Relaxed crystal structures

LiCa2Pt2 (Immm), relaxed in PBEsol:
{"group": "Immm", "cell": {"a": 4.224, "b": 5.606, "c": 8.569}, "sites": [["Ca", "4i", 0, 0, 0.302], ["Pt", "4g", 0, 0.2585, 0], ["Li", "2b", 0, 0.5, 0.5]]}

Ca2Pd2Zn (Immm), relaxed in PBEsol:
{"group": "Immm", "cell": {"a": 4.215, "b": 5.667, "c": 8.663}, "sites": [["Ca", "4i", 0, 0, 0.3012], ["Pd", "4g", 0, 0.2567, 0], ["Zn", "2b", 0, 0.5, 0.5]]}

LiCa2Ag2 (Immm), relaxed in PBEsol:
{"group": "Immm", "cell": {"a": 4.321, "b": 6.142, "c": 9.042}, "sites": [["Ca", "4i", 0, 0, 0.2978], ["Ag", "4g", 0, 0.267, 0], ["Li", "2b", 0, 0.5, 0.5]]}

Ca2Pd2Al (Immm), relaxed in r2SCAN:
{"group": "Immm", "cell": {"a": 4.142, "b": 5.759, "c": 9.117}, "sites": [["Ca", "4i", 0, 0, 0.3042], ["Pd", "4g", 0, 0.2488, 0], ["Al", "2b", 0, 0.5, 0.5]]}

Ca2Pd2Au (Immm), relaxed in r2SCAN:
{"group": "Immm", "cell": {"a": 4.56, "b": 5.652, "c": 8.363}, "sites": [["Ca", "4i", 0, 0, 0.299], ["Pd", "4g", 0, 0.2653, 0], ["Au", "2b", 0, 0.5, 0.5]]}
